Relaxed crystal structures

Na2LiRhH6 (P-3m1), relaxed in r2SCAN+rVV10:
{"group": "P-3m1", "cell": {"a": 5.146, "c": 4.924}, "sites": [["Na", "2d", "1/3", "2/3", 0.3471], ["Li", "1a", 0, 0, 0], ["Rh", "1b", 0, 0, 0.5], ["H", "6i", 0.15, 0.85, 0.6999]]}

LiPH2 (Imm2), relaxed in r2SCAN+rVV10:
{"group": "Imm2", "cell": {"a": 4.812, "b": 4.095, "c": 5.885}, "sites": [["P", "2a", 0, 0, 0], ["Li", "2b", 0, 0.5, 0.6329], ["H", "4d", 0, 0.25, 0.1681]]}

LiPH2 (P-421m), relaxed in r2SCAN+rVV10:
{"group": "P-42_1m", "cell": {"a": 4.839, "c": 4.574}, "sites": [["Li", "2a", 0, 0, 0], ["P", "2c", 0, 0.5, 0.1947], ["H", "4e", 0.1513, 0.6513, 0.4102]]}

Li3PH2 (P4mm), relaxed in r2SCAN+rVV10:
{"group": "P4mm", "cell": {"a": 4.097, "c": 3.805}, "sites": [["P", "1a", 0, 0, 0], ["H", "1a", 0, 0, 0.3766], ["H", "1b", 0.5, 0.5, 0.5328], ["Li", "1b", 0.5, 0.5, 0.0381], ["Li", "2c", 0.5, 0, 0.5778]]}

Li3PH2 (Pmc21), relaxed in r2SCAN+rVV10:
{"group": "Pmc2_1", "cell": {"a": 4.122, "b": 5.601, "c": 5.554}, "sites": [["P", "2a", 0, 0.2146, 0.98], ["H", "2a", 0, 0.3977, 0.1642], ["Li", "2a", 0, 0.7528, 0.0148], ["H", "2b", 0.5, 0.726, -0.0052], ["Li", "2b", 0.5, 0.0316, 0.22], ["Li", "2b", 0.5, 0.5634, 0.3071]]}

Li3PH2 (R3c), relaxed in r2SCAN:
{"group": "R3c", "cell": {"a": 5.747, "c": 13.69}, "sites": [["P", "6a", 0, 0, 0.228], ["H", "6a", 0, 0, 0.3318], ["H", "6a", 0, 0, -0.007], ["Li", "18b", 0.4593, -0.0062, 0.2471]]}

Li3PH(BH4) (Cm), relaxed in r2SCAN:
{"group": "Cm", "cell": {"a": 7.293, "b": 4.356, "c": 6.93, "beta": 106.63}, "sites": [["P", "2a", 0, 0, 0], ["H", "2a", -0.0539, 0, 0.1829], ["Li", "2a", 0.3674, 0, 0.1281], ["Li", "2a", 0.63, 0, 0.9064], ["Li", "2a", 0.848, 0, 0.6207], ["B", "2a", 0.5177, 0, 0.5187], ["H", "4b", 0.5688, 0.227, 0.6246], ["H", "2a", 0.346, 0, 0.4399], ["H", "2a", 0.6049, 0, 0.3927]]}

Li3PH(BH4) (Cm), relaxed in r2SCAN+rVV10:
{"group": "Cm", "cell": {"a": 7.257, "b": 4.338, "c": 6.854, "beta": 106.31}, "sites": [["P", "2a", 0, 0, 0], ["H", "2a", -0.0556, 0, 0.1846], ["Li", "2a", 0.3672, 0, 0.128], ["Li", "2a", 0.6305, 0, 0.9052], ["Li", "2a", 0.85, 0, 0.6175], ["B", "2a", 0.5198, 0, 0.5164], ["H", "4b", 0.5718, 0.2281, 0.6231], ["H", "2a", 0.3471, 0, 0.4387], ["H", "2a", 0.6068, 0, 0.3879]]}

Li3PH(BH4) (P1), relaxed in r2SCAN+rVV10:
{"group": "P1", "cell": {"a": 4.216, "b": 4.243, "c": 6.877, "alpha": 103.16, "beta": 105.27, "gamma": 61.87}, "sites": [["P", "1a", 0, 0, 0], ["H", "1a", 0.9598, 0.9278, 0.1834], ["Li", "1a", 0.3779, 0.3577, 0.1284], ["Li", "1a", 0.628, 0.631, 0.9052], ["Li", "1a", 0.83, 0.8661, 0.6192], ["B", "1a", 0.5518, 0.4862, 0.5169], ["H", "1a", 0.3485, 0.7496, 0.6157], ["H", "1a", 0.8416, 0.3367, 0.6306], ["H", "1a", 0.4109, 0.2843, 0.4374], ["H", "1a", 0.617, 0.5946, 0.3893]]}

NaLi2PH2 (Pmc21), relaxed in r2SCAN:
{"group": "Pmc2_1", "cell": {"a": 4.341, "b": 5.821, "c": 6.198}, "sites": [["P", "2a", 0, 0.1982, 0.98], ["H", "2a", 0, 0.3342, 0.175], ["Li", "2a", 0, 0.7019, 0.0776], ["H", "2b", 0.5, 0.674, 1.0461], ["Na", "2b", 0.5, 0.0564, 0.2617], ["Li", "2b", 0.5, 0.5908, 0.3692]]}

NaLi2PH2 (Pmc21), relaxed in r2SCAN:
{"group": "Pmc2_1", "cell": {"a": 4.411, "b": 5.988, "c": 5.935}, "sites": [["P", "2a", 0, 0.2352, 0.98], ["H", "2a", 0, 0.4105, 0.1453], ["Na", "2a", 0, 0.7576, -0.0108], ["H", "2b", 0.5, 0.7335, -0.0213], ["Li", "2b", 0.5, 0.0711, 0.1646], ["Li", "2b", 0.5, 0.5834, 0.3095]]}

NaLi2PH2 (Pmc21), relaxed in r2SCAN+rVV10:
{"group": "Pmc2_1", "cell": {"a": 4.332, "b": 5.788, "c": 6.158}, "sites": [["P", "2a", 0, 0.1997, 0.98], ["H", "2a", 0, 0.337, 0.1764], ["Li", "2a", 0, 0.703, 0.0744], ["H", "2b", 0.5, 0.676, 0.045], ["Na", "2b", 0.5, 0.0548, 0.26], ["Li", "2b", 0.5, 0.5886, 0.3662]]}

NaLi2PH2 (Pmc21), relaxed in r2SCAN+rVV10:
{"group": "Pmc2_1", "cell": {"a": 4.321, "b": 5.978, "c": 5.961}, "sites": [["P", "2a", 0, 0.2689, 0.98], ["H", "2a", 0, 0.0688, 0.1127], ["Li", "2a", 0, 0.682, 0.0546], ["H", "2b", 0.5, 0.7122, 0.0178], ["Na", "2b", 0.5, 0.0366, 0.2411], ["Li", "2b", 0.5, 0.5559, 0.3312]]}

NaLi2PH2 (P21/m), relaxed in r2SCAN+rVV10:
{"group": "P2_1/m", "cell": {"a": 3.73, "b": 4.272, "c": 9.854, "beta": 91.38}, "sites": [["Li", "2e", 0.762, 0.25, -0.0229], ["H", "2e", 0.7549, 0.25, 0.5149], ["P", "2e", 0.2564, 0.25, 0.1671], ["H", "2e", 0.6404, 0.25, 0.1729], ["Li", "2e", 0.2538, 0.25, 0.4311], ["Na", "2e", 0.2229, 0.25, 0.7212]]}
